Relaxed surfaces of PMn2 (Fm-3m)

Miller indices refer to the conventional cell with roughly a = 5.6 Å. A slab's termination, or an adsorbate's site, needn't be the most stable one. Unless it was free, the lattice is the bulk crystal's, which may come from another functional.

A (111) slab (8 Mn and 4 P atoms), relaxed in r2SCAN:
12
Lattice="3.914 0 0 -1.957 3.3896 0 0 0 25.7135" pbc="T T F"
Mn 0 0 7.31
P 1.957 1.13 7.992
Mn 0 2.26 8.867
Mn 1.957 1.13 10.377
P 0 2.26 11.238
Mn 0 0 12.08
Mn 0 2.26 13.633
P 0 0 14.475
Mn 1.957 1.13 15.336
Mn 0 0 16.847
P 1.957 1.13 17.721
Mn 0 2.26 18.404

A (110) slab (24 Mn and 12 P atoms), relaxed in r2SCAN:
36
Lattice="6.8698 0 0 -2.23 6.402 0 0 0 26.022" pbc="T T F"
P -2.112 6.253 7.025
Mn 3.701 4.194 7.555
Mn 1.708 1.45 7.659
Mn 5.718 0.717 8.856
Mn 1.26 3.925 8.958
Mn -1.011 5.542 9.038
P 1.185 6.4 9.045
P -1.096 3.165 9.05
Mn 3.579 2.369 9.298
Mn 2.385 5.638 11.032
P 4.635 6.395 11.023
Mn 2.23 0.787 11.052
Mn 0.051 2.407 11.059
P 2.301 3.22 11.1
Mn 4.595 3.997 11.083
P 3.424 0.005 12.991
Mn 5.69 0.796 12.999
Mn 3.499 2.409 13.013
P -1.105 3.201 13.02
Mn 1.152 4.006 13.026
Mn -1.063 5.601 12.985
Mn 2.363 5.61 14.93
P -2.212 6.387 14.912
Mn 2.268 0.799 14.954
Mn 0.09 2.417 14.958
P 2.324 3.213 14.988
Mn 4.574 3.969 14.978
Mn 5.608 0.837 16.712
P 3.411 0.042 16.964
P -1.094 3.206 16.964
Mn 1.101 4.066 16.973
Mn -1.175 5.678 17.054
Mn 3.473 2.492 17.157
Mn 0.615 1.753 18.348
Mn 3.252 5.418 18.458
P 2.2 3.356 18.987

A (210) slab (36 Mn and 18 P atoms), relaxed in r2SCAN:
54
Lattice="6.8698 0 0 2.23 10.1125 0 0 0 25.4099" pbc="T T F"
P 6.835 0.012 7.715
P 4.516 5.068 7.715
Mn 2.1 0.872 8.084
Mn 6.65 5.928 8.084
Mn 4.697 0.565 8.395
Mn 3.455 3.118 8.413
Mn 2.377 5.621 8.395
Mn 8.005 8.174 8.413
P 1.142 3.609 8.872
P 5.691 8.665 8.872
Mn 6.836 1.58 9.608
Mn 5.751 4.039 9.622
Mn 4.516 6.636 9.608
Mn 3.431 9.096 9.622
P 4.572 2.054 10.28
P 2.252 7.111 10.28
Mn 2.284 2.519 10.797
Mn 6.833 7.576 10.797
Mn 3.384 0.02 10.863
Mn 7.933 5.076 10.863
P 1.105 0.524 11.478
P 5.655 5.58 11.478
Mn 5.717 1.005 12.098
Mn 4.495 3.567 12.123
Mn 3.397 6.061 12.098
Mn 2.175 8.623 12.123
P 2.23 4.053 12.705
P 6.78 9.109 12.705
Mn 1.063 2.045 13.311
Mn 6.834 4.539 13.287
Mn 5.613 7.101 13.311
Mn 4.515 9.595 13.287
P 5.675 2.526 13.932
P 3.355 7.582 13.932
Mn 3.396 3.03 14.547
Mn 7.946 8.086 14.547
Mn 4.496 0.53 14.613
Mn 2.176 5.587 14.613
P 2.208 0.995 15.13
P 6.758 6.052 15.13
Mn 6.814 1.47 15.802
Mn 5.579 4.067 15.788
Mn 4.494 6.526 15.802
Mn 3.259 9.123 15.788
P 3.318 4.497 16.538
P 7.868 9.553 16.538
Mn 2.083 2.485 17.015
Mn 7.875 4.988 16.997
Mn 6.633 7.541 17.015
Mn 5.555 10.044 16.997
Mn 4.68 2.178 17.326
Mn 2.36 7.234 17.326
P 6.814 3.038 17.695
P 4.494 8.094 17.695

A (331) slab (20 Mn and 10 P atoms), relaxed in r2SCAN:
30
Lattice="3.914 0 0 1.957 8.6025 0 0 0 26.3694" pbc="T T F"
Mn 3.914 2.508 7.285
P 1.957 1.165 7.42
Mn 1.957 8.395 7.753
P 3.914 4.423 8.648
Mn 1.957 5.755 8.554
Mn 1.957 3.024 8.999
Mn 1.957 0.407 9.758
P 1.957 7.64 10.037
Mn 3.914 6.273 10.293
Mn 3.914 3.611 10.945
P 1.957 2.242 11.276
Mn 3.914 0.866 11.587
Mn 1.957 6.798 12.26
P 3.914 5.409 12.534
Mn 1.957 4.032 12.843
Mn 1.957 1.383 13.526
P 3.914 0.006 13.835
Mn 3.914 7.219 14.109
Mn 3.914 4.549 14.782
P 1.957 3.173 15.092
Mn 3.914 1.803 15.424
Mn 1.957 7.745 16.076
P 3.914 6.377 16.332
Mn 1.957 5.008 16.61
Mn 1.957 2.39 17.369
P 3.914 0.992 17.72
Mn 3.914 8.262 17.815
Mn 3.914 5.621 18.616
P 1.957 4.249 18.949
Mn 3.914 2.906 19.084
